Relaxed structures: Re(0001) on TaN-ended TaN(10−11) (tungsten carbide structure)

The metal film is strained to fit the substrate, and the learned potential PET-MAD placed it. DFT then relaxed the substrate's upper half and the film's two nearest planes, with the rest of the film rigid.

The substrate's slab alone (40 N and 40 Ta atoms), relaxed in r2SCAN+rVV10:
80
Lattice="5.0826 8.2117 0 -9.2614 2.7372 0 0 0 27.6878" pbc="T T F"
Ta -1.878 0.85 5.5
Ta -7.031 3.588 5.5
Ta -2.922 3.588 5.5
Ta 1.186 3.588 5.5
Ta -3.967 6.325 5.5
Ta 0.141 6.325 5.5
Ta -5.012 9.062 5.5
Ta -0.903 9.062 5.5
N -9.03 2.825 5.837
N -4.921 2.825 5.837
N -0.813 2.825 5.837
N -5.966 5.562 5.837
N -1.858 5.562 5.837
N 2.251 5.562 5.837
N -2.902 8.299 5.837
N 1.206 8.299 5.837
Ta -3.962 1.623 7.373
Ta 0.146 1.623 7.373
Ta -5.007 4.36 7.373
Ta -0.899 4.36 7.373
Ta -6.052 7.097 7.373
Ta -1.943 7.097 7.373
Ta 2.165 7.097 7.373
Ta -2.988 9.835 7.373
N -1.898 0.843 7.665
N -7.051 3.58 7.665
N -2.942 3.58 7.665
N 1.166 3.58 7.665
N -3.987 6.318 7.665
N 0.121 6.318 7.665
N -5.032 9.055 7.665
N -0.923 9.055 7.665
Ta -6.057 2.392 9.279
Ta -1.949 2.392 9.279
Ta -7.101 5.13 9.279
Ta -2.993 5.13 9.279
Ta 1.115 5.13 9.279
Ta -4.038 7.867 9.279
Ta 0.07 7.867 9.279
Ta 4.179 7.867 9.279
N -4.003 1.608 9.597
N 0.106 1.608 9.597
N -5.047 4.346 9.597
N -0.939 4.346 9.597
N -6.092 7.083 9.597
N -1.984 7.083 9.597
N 2.125 7.083 9.597
N -3.028 9.82 9.597
Ta -8.156 3.16 11.195
Ta -4.048 3.16 11.195
Ta 0.06 3.16 11.195
Ta -5.093 5.898 11.195
Ta -0.984 5.898 11.195
Ta 3.124 5.898 11.195
Ta -2.029 8.635 11.195
Ta 2.079 8.635 11.195
N -6.096 2.38 11.507
N -1.988 2.38 11.507
N -7.141 5.117 11.507
N -3.032 5.117 11.507
N 1.076 5.117 11.507
N -4.077 7.854 11.507
N 0.032 7.854 11.507
N 4.14 7.854 11.507
Ta -0.912 1.223 13.068
Ta -6.065 3.96 13.068
Ta -1.957 3.96 13.068
Ta 2.152 3.961 13.068
Ta -3.001 6.698 13.068
Ta 1.107 6.698 13.068
Ta -4.046 9.435 13.068
Ta 0.062 9.435 13.068
N -8.302 3.107 13.331
N -4.193 3.107 13.331
N -0.085 3.107 13.331
N -5.238 5.844 13.331
N -1.13 5.844 13.331
N 2.979 5.844 13.331
N -2.174 8.582 13.331
N 1.934 8.582 13.331

The strained film alone (56 Re atoms), relaxed in r2SCAN+rVV10:
56
Lattice="5.0826 8.2117 0 -9.2614 2.7372 0 0 0 27.6878" pbc="T T F"
Re -1.039 1.41 15.572
Re -5.67 2.779 15.572
Re -2.959 3.365 15.572
Re -0.248 3.952 15.572
Re 2.462 4.539 15.572
Re -7.59 4.734 15.572
Re -4.879 5.321 15.572
Re -2.168 5.907 15.572
Re 0.542 6.494 15.572
Re 3.253 7.08 15.572
Re -4.088 7.862 15.572
Re -1.378 8.449 15.572
Re 1.333 9.035 15.572
Re -3.298 10.404 15.572
Re -2.573 1.857 17.685
Re 0.138 2.443 17.685
Re -7.203 3.225 17.685
Re -4.493 3.812 17.685
Re -1.782 4.399 17.685
Re 0.929 4.985 17.685
Re -6.413 5.767 17.685
Re -3.702 6.354 17.685
Re -0.991 6.94 17.685
Re 1.719 7.527 17.685
Re 4.43 8.113 17.685
Re -5.622 8.309 17.685
Re -2.911 8.896 17.685
Re -0.201 9.482 17.685
Re -1.034 1.414 19.992
Re -5.665 2.783 19.992
Re -2.954 3.369 19.992
Re -0.243 3.956 19.992
Re 2.467 4.542 19.992
Re -7.585 4.738 19.992
Re -4.874 5.324 19.992
Re -2.163 5.911 19.992
Re 0.547 6.497 19.992
Re 3.258 7.084 19.992
Re -4.083 7.866 19.992
Re -1.373 8.453 19.992
Re 1.338 9.039 19.992
Re -3.293 10.408 19.992
Re -2.578 1.87 22.217
Re 0.133 2.457 22.217
Re -7.208 3.239 22.217
Re -4.498 3.826 22.217
Re -1.787 4.412 22.217
Re 0.924 4.999 22.217
Re -6.418 5.781 22.217
Re -3.707 6.367 22.217
Re -0.996 6.954 22.217
Re 1.714 7.54 22.217
Re 4.425 8.127 22.217
Re -5.627 8.322 22.217
Re -2.916 8.909 22.217
Re -0.206 9.495 22.217
